Relaxed point defects in V2O5 (Pnma)

Each is one defect in a periodic cell, named by the atoms that it adds and removes. Nearby atoms may have rearranged, and its site needn't be the most stable one. Unless it was free, the lattice is the bulk crystal's, which may come from another functional.

Si in place of one V atom (O60SiV23, charge -1), loosely relaxed in r2SCAN+rVV10:
84
Lattice="0 0 9.849 9.8973 0 0 0 10.6659 0" pbc="T T T"
V 3.599 0.889 0.149
V 3.68 4.439 0.18
V 3.681 8.005 0.178
O 4.218 2.67 0.368
O 4.238 6.222 0.35
O 4.218 9.774 0.368
O 0.636 6.222 0.451
O 0.507 2.648 0.633
O 0.506 9.796 0.634
Si 0.49 0.888 1.136
V 0.679 4.433 1.115
O 7.034 6.222 1.141
V 0.679 8.01 1.115
O 2.174 0.889 1.16
O 7.019 2.716 1.173
O 7.019 9.728 1.172
O 2.414 4.458 1.454
O 2.414 7.986 1.452
O 4.914 4.47 2.445
O 4.914 7.974 2.446
O 4.71 0.888 2.473
O 9.863 4.548 2.542
O 9.864 7.895 2.543
O 9.719 0.89 2.565
O 7.249 0.889 3.23
O 7.382 4.46 3.501
O 7.382 7.984 3.501
O 2.204 2.7 3.749
O 2.204 9.745 3.748
V 5.602 0.889 3.806
O 2.143 6.221 3.833
V 5.656 4.447 3.862
V 5.656 7.997 3.862
V 8.725 0.888 4.321
O 5.573 2.667 4.452
O 9.285 2.694 4.464
O 5.603 6.222 4.498
O 9.286 9.75 4.463
O 5.573 9.776 4.452
O 9.203 6.221 4.645
V 8.686 4.424 4.752
V 8.687 8.019 4.752
V 1.294 2.655 5.058
V 1.294 9.79 5.057
O 0.791 0.889 5.238
V 1.261 6.222 5.163
O 0.732 4.437 5.337
O 0.733 8.007 5.334
O 4.339 0.889 5.375
O 4.339 4.451 5.359
O 4.338 7.993 5.359
O 7.823 0.888 5.667
V 4.275 2.665 5.976
V 4.278 6.222 5.989
V 4.275 9.779 5.976
O 7.81 4.348 6.085
O 7.81 8.095 6.084
O 2.558 2.691 6.354
O 2.568 6.222 6.409
O 2.558 9.753 6.353
O 5.039 2.678 7.383
O 0.097 6.223 7.415
O 5.051 6.222 7.391
O 5.038 9.766 7.383
O 0.101 2.612 7.499
O 0.1 9.831 7.499
O 7.508 6.223 8.418
O 2.973 0.89 8.537
O 7.5 2.599 8.453
O 7.499 9.844 8.452
O 2.781 4.438 8.711
O 2.782 8.006 8.709
V 9.228 6.222 8.819
V 9.205 2.669 8.884
V 9.203 9.775 8.885
O 5.633 4.443 9.449
O 9.271 4.448 9.448
O 5.633 8.002 9.448
O 9.27 7.997 9.45
O 5.641 0.89 9.519
O 9.33 0.889 9.581
V 6.18 6.223 9.643
V 6.165 2.659 9.677
V 6.165 9.786 9.677

Si in place of one V atom (O60SiV23, charge +1), loosely relaxed in r2SCAN+rVV10:
84
Lattice="0 0 9.849 9.8973 0 0 0 10.6659 0" pbc="T T T"
V 3.733 4.394 0.264
V 3.733 8.049 0.264
O 0.605 2.668 0.406
O 0.655 6.221 0.397
O 4.222 6.221 0.358
O 0.604 9.773 0.406
Si 4.211 0.888 0.633
O 4.39 2.625 0.561
O 4.391 9.816 0.561
V 0.634 0.888 0.97
V 0.688 4.449 1.034
V 0.687 7.993 1.033
O 7.249 2.766 1.097
O 7.057 6.221 1.143
O 7.25 9.676 1.096
O 2.463 0.886 1.183
O 2.401 4.407 1.472
O 2.401 8.036 1.471
O 4.788 0.888 2.33
O 9.89 0.889 2.429
O 9.81 4.452 2.43
O 9.81 7.99 2.43
O 4.874 4.523 2.469
O 4.873 7.918 2.469
O 7.274 0.888 3.468
O 7.344 4.438 3.476
O 7.344 8.005 3.476
V 5.583 0.888 3.801
O 2.131 2.617 3.775
O 2.14 6.221 3.78
O 2.131 9.824 3.775
V 5.631 4.461 3.875
V 5.631 7.981 3.875
O 5.528 2.645 4.425
O 5.527 9.797 4.425
O 9.18 2.656 4.514
O 5.596 6.221 4.535
O 9.196 6.221 4.533
O 9.18 9.786 4.515
V 8.64 0.888 4.733
V 8.646 4.444 4.721
V 8.646 7.997 4.722
V 1.24 2.659 5.099
V 1.249 6.221 5.101
V 1.24 9.784 5.099
O 0.654 0.888 5.296
O 4.315 0.888 5.306
O 0.704 4.432 5.267
O 0.703 8.009 5.267
O 4.332 4.435 5.396
O 4.332 8.007 5.396
V 4.238 2.656 5.98
V 4.254 6.221 6.015
V 4.238 9.785 5.98
O 7.761 0.889 6.056
O 7.78 4.439 6.059
O 7.78 8.003 6.059
O 2.519 2.612 6.369
O 2.527 6.221 6.374
O 2.519 9.83 6.369
O 0.051 2.666 7.348
O 0.039 6.22 7.331
O 0.051 9.775 7.348
O 4.979 2.595 7.394
O 4.985 6.221 7.436
O 4.979 9.847 7.394
O 7.469 2.627 8.345
O 7.468 9.818 8.345
O 7.471 6.219 8.4
V 9.191 2.681 8.754
O 2.881 4.301 8.77
V 9.203 6.22 8.752
O 2.882 8.143 8.77
V 9.191 9.76 8.754
O 9.225 0.888 9.391
O 9.262 4.449 9.369
O 9.26 7.991 9.368
O 2.746 0.887 9.536
O 5.658 4.436 9.475
O 5.66 8.006 9.474
O 5.698 0.888 9.63
V 6.278 2.727 9.679
V 6.186 6.221 9.658
V 6.278 9.715 9.68

Si in place of one V atom (O60SiV23, charge +3, atomic moments summing to 1.7 μB), loosely relaxed in r2SCAN+rVV10:
84
Lattice="0 0 9.849 9.8973 0 0 0 10.6659 0" pbc="T T T"
V 3.773 4.46 0.236
V 3.773 7.981 0.236
Si 0.891 0.888 0.28
O 2.514 0.888 0.255
O 0.636 2.572 0.331
O 0.636 9.87 0.329
O 4.412 2.653 0.422
O 4.287 6.221 0.415
O 4.413 9.789 0.423
O 0.686 6.221 0.48
V 4.185 0.887 0.72
O 7.256 2.668 1.01
V 0.736 4.407 1.019
V 0.735 8.036 1.018
O 7.261 9.776 1.006
O 7.174 6.221 1.133
O 2.445 4.322 1.44
O 2.445 8.122 1.439
O 0.633 0.888 2.183
O 4.584 0.89 2.427
O 9.858 4.33 2.408
O 4.876 4.436 2.435
O 4.877 8.007 2.437
O 9.857 8.116 2.407
O 9.323 0.89 2.458
O 7.336 4.362 3.424
O 7.337 8.082 3.424
O 7.193 0.89 3.611
O 2.166 6.224 3.668
O 2.08 2.495 3.798
V 5.632 4.451 3.845
V 5.633 7.993 3.845
O 2.075 9.952 3.796
V 5.529 0.889 3.914
O 5.583 6.222 4.446
O 9.203 6.223 4.401
O 5.508 2.636 4.479
O 9.151 2.619 4.534
O 5.509 9.809 4.479
O 9.15 9.828 4.534
V 8.651 4.46 4.655
V 8.651 7.985 4.656
V 8.604 0.891 4.904
V 1.275 6.224 4.987
V 1.223 2.654 5.139
V 1.222 9.794 5.139
O 0.713 4.438 5.157
O 0.711 8.009 5.157
O 0.604 0.891 5.435
O 4.36 0.889 5.437
O 4.345 4.44 5.378
O 4.348 8.004 5.38
V 4.251 2.699 6.038
O 7.802 4.516 6
V 4.264 6.222 5.984
O 7.8 7.929 5.999
V 4.252 9.746 6.039
O 7.725 0.891 6.222
O 2.525 6.224 6.281
O 2.531 2.639 6.391
O 2.532 9.805 6.389
O 0.086 2.896 7.223
O 0.088 9.548 7.224
O 0.119 6.22 7.354
O 4.987 6.22 7.409
O 5.004 2.677 7.453
O 5.002 9.769 7.456
O 7.533 2.647 8.261
O 7.533 9.795 8.258
O 7.557 6.221 8.387
V 9.243 2.767 8.629
V 9.243 9.676 8.629
O 2.931 4.43 8.736
O 2.933 8.012 8.735
V 9.284 6.221 8.766
O 9.553 0.888 9.002
O 9.33 4.443 9.379
O 9.329 7.999 9.378
O 5.72 0.888 9.509
O 5.729 4.456 9.472
O 5.73 7.987 9.473
V 6.313 2.727 9.571
V 6.314 9.717 9.569
V 6.296 6.221 9.655

Si in place of one V atom (O60SiV23, atomic moments summing to 0.8 μB), loosely relaxed in r2SCAN+rVV10:
84
Lattice="0 0 9.849 9.8973 0 0 0 10.6659 0" pbc="T T T"
V 3.653 0.889 0.069
V 3.688 4.438 0.178
V 3.688 8.006 0.178
O 4.243 2.666 0.346
O 4.234 6.222 0.35
O 4.243 9.778 0.345
O 0.642 6.223 0.484
O 0.465 2.631 0.69
O 0.465 9.814 0.691
Si 0.568 0.89 0.978
O 2.223 0.89 1.079
V 0.682 4.446 1.147
V 0.682 8 1.147
O 7.062 2.703 1.154
O 7.038 6.223 1.151
O 7.062 9.741 1.153
O 2.412 4.428 1.457
O 2.412 8.016 1.457
O 4.896 4.455 2.439
O 4.896 7.989 2.439
O 4.761 0.889 2.465
O 9.779 0.889 2.48
O 9.869 4.559 2.576
O 9.87 7.885 2.576
O 7.295 0.889 3.387
O 7.367 4.462 3.482
O 7.367 7.981 3.483
V 5.59 0.889 3.833
O 2.181 2.66 3.755
O 2.127 6.221 3.828
O 2.18 9.784 3.754
V 5.641 4.447 3.853
V 5.641 7.996 3.853
O 9.245 2.658 4.425
O 9.245 9.785 4.425
O 5.567 2.668 4.462
O 5.585 6.222 4.484
O 5.567 9.775 4.462
V 8.659 0.888 4.575
V 8.671 4.426 4.725
O 9.181 6.221 4.65
V 8.671 8.016 4.726
V 1.28 2.654 5.071
V 1.279 9.789 5.071
V 1.251 6.222 5.161
O 0.731 0.888 5.271
O 0.712 4.426 5.308
O 0.712 8.016 5.308
O 4.325 0.889 5.371
O 4.32 4.451 5.35
O 4.32 7.993 5.351
O 7.826 0.889 5.933
V 4.268 2.672 5.975
V 4.269 6.221 5.983
V 4.268 9.771 5.975
O 7.809 4.327 6.063
O 7.809 8.115 6.064
O 2.543 9.756 6.35
O 2.543 2.687 6.35
O 2.552 6.222 6.402
O 5.035 2.69 7.377
O 0.104 6.223 7.428
O 5.043 6.222 7.384
O 5.035 9.754 7.378
O 0.096 2.671 7.485
O 0.096 9.773 7.486
O 7.501 2.626 8.423
O 7.521 6.222 8.428
O 7.501 9.818 8.422
O 3.033 0.89 8.457
O 2.786 4.433 8.712
O 2.786 8.011 8.713
V 9.237 6.222 8.833
V 9.192 2.693 8.865
V 9.191 9.751 8.866
O 5.675 0.89 9.499
O 9.376 0.889 9.483
O 5.643 4.446 9.453
O 9.291 4.449 9.473
O 5.642 7.999 9.453
O 9.29 7.996 9.474
V 6.182 2.668 9.672
V 6.188 6.223 9.651
V 6.182 9.778 9.671

Si in place of one V atom (O60SiV23, charge +2, atomic moments summing to 0.8 μB), loosely relaxed in r2SCAN+rVV10:
84
Lattice="0 0 9.849 9.8973 0 0 0 10.6659 0" pbc="T T T"
V 3.749 4.462 0.209
V 3.75 7.98 0.209
O 2.452 0.888 0.337
O 0.627 2.613 0.37
O 4.369 2.652 0.393
O 0.671 6.222 0.432
O 4.282 6.221 0.395
O 0.627 9.83 0.37
O 4.37 9.791 0.394
Si 0.803 0.889 0.545
V 4.124 0.888 0.716
O 7.187 2.69 1.014
V 0.712 4.413 1.013
V 0.712 8.031 1.013
O 7.191 9.756 1.011
O 7.146 6.222 1.103
O 2.435 4.363 1.419
O 2.435 8.081 1.419
O 0.686 0.89 2.268
O 4.538 0.89 2.425
O 4.892 4.437 2.424
O 9.854 4.392 2.415
O 4.891 8.006 2.425
O 9.854 8.052 2.416
O 9.238 0.889 2.452
O 7.149 0.89 3.497
O 7.344 4.382 3.454
O 7.344 8.062 3.451
O 2.18 6.222 3.713
O 2.214 2.641 3.832
V 5.634 4.448 3.842
V 5.635 7.996 3.842
O 2.211 9.804 3.827
V 5.517 0.89 3.879
O 5.581 6.222 4.447
O 9.221 6.222 4.448
O 5.5 2.638 4.459
O 9.22 2.66 4.502
O 5.501 9.807 4.459
O 9.218 9.785 4.502
V 8.688 0.89 4.687
V 8.67 4.452 4.681
V 8.669 7.991 4.68
V 1.288 6.223 5.032
V 1.275 2.674 5.122
V 1.274 9.771 5.118
O 0.733 4.448 5.221
O 0.731 7.997 5.22
O 0.686 0.889 5.283
O 4.357 0.889 5.43
O 4.351 4.441 5.378
O 4.353 8.003 5.379
O 7.782 0.892 5.998
V 4.253 2.69 6.03
O 7.828 4.477 6.032
V 4.276 6.222 5.987
O 7.825 7.965 6.03
V 4.254 9.754 6.03
O 2.549 6.223 6.32
O 2.544 2.629 6.423
O 2.544 9.814 6.418
O 0.106 2.783 7.266
O 0.113 6.222 7.344
O 0.107 9.66 7.267
O 5.024 2.678 7.436
O 5.011 6.221 7.406
O 5.023 9.768 7.437
O 7.54 2.591 8.279
O 7.539 9.852 8.276
O 7.537 6.222 8.363
V 9.252 2.727 8.673
O 2.908 4.445 8.708
O 2.909 7.998 8.708
V 9.252 9.717 8.673
V 9.265 6.222 8.751
O 9.493 0.889 9.197
O 9.302 4.442 9.361
O 5.704 4.453 9.439
O 5.705 7.991 9.44
O 9.302 8.002 9.362
O 5.673 0.889 9.494
V 6.284 2.718 9.549
V 6.286 9.727 9.547
V 6.269 6.222 9.622

Sn in place of one V atom (O60SnV23, charge -1), loosely relaxed in r2SCAN+rVV10:
84
Lattice="0 0 9.849 9.8973 0 0 0 10.6659 0" pbc="T T T"
V 3.736 0.889 0.184
V 3.737 4.44 0.189
V 3.736 8.003 0.188
O 0.628 2.734 0.39
O 4.319 2.684 0.363
O 0.658 6.222 0.38
O 4.293 6.222 0.372
O 0.623 9.711 0.394
O 4.319 9.76 0.361
V 0.707 4.466 1.03
V 0.706 7.979 1.032
O 7.185 2.684 1.055
O 7.141 6.223 1.102
O 7.181 9.76 1.056
Sn 0.585 0.89 1.222
O 2.544 0.888 1.427
O 2.434 4.456 1.429
O 2.433 7.99 1.428
O 4.916 4.449 2.438
O 9.857 4.455 2.445
O 4.915 7.995 2.437
O 9.858 7.986 2.448
O 4.853 0.889 2.459
O 9.674 0.89 2.92
O 7.282 0.892 3.319
O 7.374 4.436 3.481
O 7.373 8.009 3.48
O 2.043 2.609 3.802
O 2.14 6.225 3.782
O 2.042 9.834 3.804
V 5.635 0.889 3.853
V 5.651 4.442 3.859
V 5.651 8.003 3.858
O 5.566 2.675 4.475
O 5.588 6.223 4.476
O 9.209 6.222 4.536
O 5.567 9.771 4.475
V 8.642 0.889 4.559
O 9.172 2.702 4.658
O 9.171 9.743 4.658
V 8.641 4.459 4.767
V 8.641 7.985 4.766
V 1.252 6.223 5.109
V 1.213 2.646 5.166
V 1.213 9.799 5.168
O 4.318 4.449 5.347
O 0.701 4.457 5.313
O 0.699 7.988 5.315
O 4.317 7.996 5.346
O 0.672 0.89 5.435
O 4.311 0.89 5.395
O 7.591 0.891 5.801
V 4.263 2.668 5.986
V 4.259 6.222 5.971
V 4.263 9.777 5.985
O 7.722 4.513 6.072
O 7.721 7.931 6.072
O 2.549 2.707 6.38
O 2.543 6.222 6.37
O 2.549 9.739 6.382
O 0.064 6.222 7.348
O 0.078 2.709 7.364
O 5.021 2.687 7.394
O 5.016 6.223 7.38
O 0.08 9.736 7.366
O 5.022 9.758 7.393
O 7.484 2.681 8.315
O 7.485 9.762 8.316
O 7.484 6.222 8.352
O 2.893 0.89 8.676
O 2.864 4.445 8.702
O 2.863 7.998 8.701
V 9.19 2.688 8.756
V 9.201 6.222 8.755
V 9.191 9.756 8.757
O 9.229 0.89 9.36
O 9.238 4.464 9.389
O 5.689 7.992 9.45
O 9.238 7.98 9.391
O 5.717 0.889 9.464
O 5.69 4.453 9.453
V 6.232 2.671 9.619
V 6.228 6.223 9.64
V 6.231 9.774 9.618

Sn in place of one V atom (O60SnV23, charge +1), loosely relaxed in r2SCAN+rVV10:
84
Lattice="0 0 9.849 9.8973 0 0 0 10.6659 0" pbc="T T T"
V 3.727 4.488 0.185
V 3.727 7.954 0.186
O 4.442 2.786 0.445
O 0.644 6.221 0.385
O 4.293 6.221 0.438
O 4.441 9.656 0.445
O 0.399 2.668 0.508
O 0.398 9.773 0.507
Sn 4.076 0.888 0.683
O 7.349 2.812 0.884
O 7.35 9.631 0.883
V 0.352 0.888 1.049
V 0.643 4.451 1.03
V 0.642 7.991 1.029
O 7.179 6.221 1.062
O 2.113 0.886 1.429
O 2.379 4.355 1.366
O 2.378 8.087 1.365
O 9.606 0.888 2.518
O 9.829 4.516 2.46
O 9.828 7.925 2.46
O 4.7 0.889 2.606
O 4.854 4.448 2.553
O 4.853 7.994 2.552
O 7.277 0.888 3.439
O 7.357 4.409 3.439
O 7.357 8.033 3.439
O 2.141 2.625 3.775
O 2.163 6.22 3.774
O 2.141 9.816 3.774
V 5.663 4.446 3.927
V 5.662 7.997 3.926
V 5.641 0.889 3.97
O 9.2 2.664 4.527
O 5.621 6.221 4.543
O 9.222 6.22 4.505
O 9.2 9.777 4.527
O 5.612 2.648 4.579
O 5.611 9.795 4.578
V 8.663 0.887 4.686
V 8.662 4.453 4.683
V 8.662 7.987 4.683
V 1.254 2.662 5.101
V 1.273 6.22 5.096
V 1.254 9.779 5.1
O 0.669 0.887 5.282
O 0.723 4.433 5.264
O 0.722 8.008 5.263
O 4.354 4.433 5.44
O 4.355 8.01 5.439
O 4.383 0.888 5.477
O 7.734 0.888 5.984
O 7.774 4.477 6.007
V 4.28 6.221 6.029
O 7.775 7.964 6.007
V 4.267 2.674 6.068
V 4.267 9.769 6.068
O 2.54 2.614 6.375
O 2.553 6.222 6.364
O 2.539 9.828 6.374
O 0.102 6.22 7.274
O 0.123 2.639 7.376
O 5.014 6.222 7.447
O 0.124 9.802 7.376
O 4.957 2.638 7.517
O 4.956 9.805 7.517
O 7.485 2.729 8.152
O 7.485 9.713 8.152
O 7.53 6.22 8.305
V 9.16 2.684 8.722
O 2.927 4.472 8.658
V 9.255 6.22 8.689
O 2.928 7.97 8.658
V 9.161 9.757 8.722
O 9.093 0.888 9.334
O 9.293 4.464 9.314
O 9.293 7.976 9.312
O 5.697 4.486 9.393
O 5.698 7.957 9.392
O 5.864 0.888 9.527
V 6.317 2.756 9.507
V 6.318 9.687 9.507
V 6.285 6.221 9.589
O 2.219 0.89 9.725

Sn in place of one V atom (O60SnV23, charge +3), loosely relaxed in r2SCAN+rVV10:
84
Lattice="0 0 9.849 9.8973 0 0 0 10.6659 0" pbc="T T T"
V 3.757 4.439 0.206
V 3.762 7.974 0.205
O 0.545 2.76 0.314
O 0.629 6.209 0.319
O 0.53 9.684 0.323
O 4.445 2.641 0.432
O 4.296 6.207 0.373
O 4.447 9.776 0.442
O 2.569 0.866 0.484
V 4.207 0.867 0.762
O 7.388 2.639 0.817
O 7.373 9.779 0.832
Sn 0.604 0.89 0.92
V 0.649 4.484 0.998
O 7.232 6.226 1.007
V 0.658 7.951 0.978
O 2.389 4.389 1.357
O 2.394 8.04 1.354
O 9.814 4.461 2.42
O 4.853 8.017 2.439
O 9.83 7.967 2.402
O 4.695 0.894 2.512
O 4.823 4.39 2.469
O 0.259 0.995 2.855
O 1.709 1.446 3.131
O 7.335 4.406 3.297
O 7.336 0.862 3.367
O 7.337 8.042 3.385
O 1.686 2.701 3.716
O 2.107 6.231 3.749
V 5.654 4.444 3.832
V 5.635 7.989 3.833
V 5.69 0.866 3.897
O 2.103 9.703 3.856
O 5.568 6.218 4.425
O 9.213 6.218 4.441
O 5.66 2.629 4.504
O 5.59 9.8 4.483
O 9.196 9.769 4.534
V 8.574 4.481 4.594
V 8.629 7.981 4.639
V 8.618 0.858 4.727
O 9.04 2.665 4.677
V 1.251 6.231 5.089
V 1.227 9.724 5.187
O 0.681 4.416 5.253
O 0.698 7.977 5.315
O 0.611 0.909 5.423
O 4.424 0.897 5.409
O 4.388 4.411 5.385
O 4.342 8.011 5.375
V 1.022 2.684 5.483
O 7.583 0.787 5.942
O 7.607 4.588 5.86
V 4.358 2.674 5.998
V 4.275 6.223 5.975
O 7.733 7.937 5.954
V 4.262 9.765 6.02
O 2.571 2.624 6.244
O 2.551 6.165 6.331
O 2.55 9.878 6.411
O 0.053 6.164 7.247
O 0.116 2.772 7.279
O 0.077 9.69 7.261
O 4.997 6.225 7.396
O 4.984 9.773 7.447
O 4.988 2.654 7.466
O 7.473 2.69 8.103
O 7.461 9.759 8.109
O 7.464 6.198 8.248
V 9.147 9.705 8.629
V 9.132 2.732 8.653
O 2.996 4.364 8.661
V 9.185 6.21 8.651
O 2.997 8.047 8.664
O 9.217 0.901 9.168
O 9.186 4.459 9.325
O 9.22 7.957 9.277
O 5.714 0.88 9.45
O 5.725 7.985 9.444
V 6.3 2.707 9.486
O 5.726 4.434 9.458
V 6.312 9.715 9.478
V 6.276 6.215 9.581

Sn in place of one V atom (O60SnV23, atomic moments summing to 0.8 μB), loosely relaxed in r2SCAN+rVV10:
84
Lattice="0 0 9.849 9.8973 0 0 0 10.6659 0" pbc="T T T"
V 3.712 4.485 0.168
V 3.71 7.956 0.169
O 4.369 2.783 0.443
O 0.601 6.22 0.396
O 4.305 6.22 0.398
O 4.361 9.66 0.435
O 0.449 2.699 0.516
O 0.466 9.741 0.508
Sn 3.801 0.89 0.567
O 7.22 2.744 1.037
V 0.63 4.455 1.049
V 0.636 7.986 1.048
O 7.213 9.698 1.043
V 0.576 0.886 1.064
O 7.179 6.221 1.056
O 2.376 4.427 1.362
O 2.381 8.008 1.371
O 2.172 0.896 1.775
O 9.621 0.88 2.441
O 4.799 0.883 2.465
O 4.867 4.495 2.521
O 9.838 4.523 2.494
O 9.838 7.923 2.491
O 4.871 7.95 2.521
O 7.294 0.888 3.444
O 7.36 4.432 3.448
O 7.363 8.006 3.45
O 2.231 2.732 3.842
O 2.135 6.215 3.804
O 2.228 9.711 3.836
V 5.62 0.886 3.88
V 5.657 4.45 3.905
V 5.659 7.99 3.906
O 5.576 2.65 4.498
O 9.241 2.668 4.486
O 5.581 9.79 4.503
O 9.24 9.771 4.491
V 8.701 0.886 4.634
O 5.625 6.22 4.551
O 9.198 6.219 4.565
V 8.664 4.435 4.694
V 8.665 8.002 4.698
V 1.278 2.678 5.121
V 1.257 6.218 5.134
V 1.277 9.762 5.118
O 0.733 0.887 5.215
O 0.71 4.437 5.309
O 0.712 8.001 5.303
O 4.325 0.886 5.371
O 4.339 4.436 5.415
O 4.339 8.004 5.413
O 7.843 0.888 5.979
V 4.249 2.661 6.011
O 7.77 4.399 6.016
V 4.274 6.22 6.02
O 7.77 8.038 6.018
V 4.25 9.778 6.012
O 2.536 2.608 6.419
O 2.552 6.221 6.385
O 2.535 9.83 6.416
O 0.094 6.226 7.316
O 4.992 2.614 7.427
O 0.09 2.652 7.361
O 5.016 6.222 7.433
O 0.089 9.782 7.36
O 4.991 9.825 7.429
O 7.485 2.663 8.289
O 7.502 6.225 8.301
O 7.484 9.774 8.293
O 2.908 4.465 8.64
O 2.893 7.973 8.648
V 9.216 6.222 8.718
V 9.191 2.663 8.75
V 9.193 9.776 8.751
O 9.214 0.885 9.346
O 9.256 4.459 9.342
O 9.254 7.983 9.349
O 2.115 0.896 9.359
O 5.7 4.467 9.41
O 5.695 7.975 9.413
O 5.718 0.888 9.535
V 6.264 2.71 9.606
V 6.259 6.221 9.599
V 6.263 9.733 9.608

Sn in place of one V atom (O60SnV23, charge +2, atomic moments summing to 0.8 μB), loosely relaxed in r2SCAN+rVV10:
84
Lattice="0 0 9.849 9.8973 0 0 0 10.6659 0" pbc="T T T"
O 3.585 2.637 0.169
V 3.695 7.942 0.203
V 3.606 4.633 0.261
O 4.334 9.665 0.294
O 0.553 6.218 0.409
O 0.515 9.753 0.406
O 0.609 2.643 0.482
O 4.347 6.248 0.556
O 7.426 2.779 0.831
Sn 4.007 0.776 0.998
V 0.598 7.985 1.01
O 7.189 9.655 0.953
V 0.53 0.852 1.104
V 0.605 4.429 1.05
O 7.179 6.15 1.074
O 2.353 8.026 1.355
O 2.329 4.534 1.491
O 2.166 0.732 1.603
O 4.827 4.141 2.448
O 9.72 4.455 2.44
O 9.788 7.991 2.439
O 9.62 0.857 2.49
O 4.849 8.169 2.515
O 4.763 0.931 2.795
O 7.337 0.867 3.326
O 7.314 4.412 3.43
O 7.338 8.007 3.484
O 2.112 2.64 3.737
V 5.613 4.382 3.839
O 2.135 6.25 3.757
O 2.17 9.745 3.84
V 5.631 8.001 3.902
V 5.814 0.869 4.112
O 5.482 6.188 4.367
O 9.195 2.643 4.513
O 9.204 6.213 4.501
O 9.199 9.761 4.541
V 8.682 0.865 4.612
O 5.7 2.642 4.636
O 5.66 9.778 4.635
V 8.65 4.438 4.666
V 8.649 7.974 4.729
V 1.264 2.655 5.085
V 1.257 6.211 5.085
O 0.706 4.422 5.241
V 1.268 9.757 5.152
O 0.676 0.876 5.269
O 0.705 7.991 5.305
O 4.343 4.398 5.362
O 4.37 7.996 5.444
O 4.485 0.879 5.605
O 7.575 0.877 5.795
O 7.787 4.458 6.002
V 4.26 6.185 5.975
V 4.32 2.671 6.086
O 7.785 7.955 6.069
V 4.287 9.751 6.115
O 2.586 2.627 6.328
O 2.544 6.176 6.343
O 2.559 9.83 6.427
O 0.065 6.212 7.315
O 0.086 9.786 7.345
O 0.213 2.629 7.37
O 5.003 6.131 7.39
O 5 2.736 7.545
O 4.984 9.746 7.559
O 7.574 2.641 8.135
O 7.46 9.897 8.24
O 7.466 6.037 8.342
V 9.281 2.647 8.733
V 9.2 6.203 8.716
O 2.942 7.828 8.656
V 9.172 9.768 8.721
O 2.767 4.767 8.767
O 2.972 1.968 9.016
O 9.247 0.887 9.349
O 9.316 4.413 9.318
O 9.186 7.98 9.311
V 6.413 2.684 9.436
O 5.754 7.904 9.388
V 6.24 9.66 9.515
O 5.54 4.31 9.587
V 6.246 6.126 9.633
O 5.681 1.01 9.702

Ru in place of one V atom (O60RuV23, charge -1, atomic moments summing to 1.8 μB), loosely relaxed in r2SCAN+rVV10:
84
Lattice="0 0 9.849 9.8973 0 0 0 10.6659 0" pbc="T T T"
V 3.692 4.465 0.195
V 3.694 7.979 0.196
Ru 3.827 0.889 0.349
O 0.606 2.682 0.44
O 0.624 6.22 0.396
O 4.285 6.221 0.361
O 0.607 9.758 0.441
O 4.319 2.773 0.481
O 4.322 9.67 0.485
V 0.672 4.442 1.044
V 0.673 7.997 1.045
V 0.614 0.887 1.113
O 7.17 2.765 1.127
O 7.112 6.22 1.113
O 7.177 9.677 1.124
O 2.389 4.482 1.442
O 2.39 7.959 1.443
O 2.28 0.89 1.49
O 4.816 0.889 2.38
O 9.747 0.888 2.534
O 4.884 4.521 2.471
O 9.818 4.465 2.461
O 4.883 7.923 2.472
O 9.818 7.974 2.461
O 7.29 0.882 3.447
O 7.353 4.453 3.487
O 7.353 7.994 3.487
V 5.581 0.89 3.812
O 2.132 2.679 3.782
O 2.129 6.22 3.802
O 2.137 9.762 3.789
V 5.635 4.458 3.879
V 5.634 7.989 3.88
O 5.541 2.66 4.444
O 5.538 9.784 4.446
O 9.192 2.67 4.521
O 5.6 6.223 4.537
O 9.196 9.77 4.523
O 9.195 6.22 4.555
V 8.647 0.887 4.666
V 8.649 4.442 4.736
V 8.65 7.999 4.734
V 1.24 2.663 5.104
V 1.242 6.219 5.127
V 1.24 9.776 5.108
O 0.687 0.886 5.28
O 4.288 0.89 5.319
O 0.698 4.438 5.306
O 0.699 8.001 5.308
O 4.32 4.441 5.384
O 4.319 8.003 5.387
O 7.778 0.886 6.004
V 4.244 2.657 5.977
V 4.257 6.222 6.005
V 4.243 9.787 5.979
O 7.768 4.428 6.066
O 7.768 8.014 6.064
O 2.526 2.647 6.366
O 2.535 6.22 6.381
O 2.527 9.796 6.373
O 0.074 6.22 7.344
O 0.071 2.647 7.374
O 4.998 2.616 7.386
O 5.005 6.22 7.415
O 0.072 9.794 7.375
O 5.002 9.829 7.385
O 7.486 2.64 8.378
O 7.498 6.221 8.361
O 7.486 9.8 8.377
O 2.961 0.878 8.723
O 2.82 4.413 8.704
O 2.821 8.032 8.706
V 9.209 2.659 8.784
V 9.217 6.22 8.758
V 9.208 9.781 8.785
O 9.248 0.887 9.419
O 9.249 4.448 9.378
O 5.687 4.459 9.417
O 5.687 7.983 9.418
O 9.25 7.993 9.379
O 5.72 0.888 9.58
V 6.225 6.221 9.634
V 6.243 2.722 9.675
V 6.244 9.721 9.675
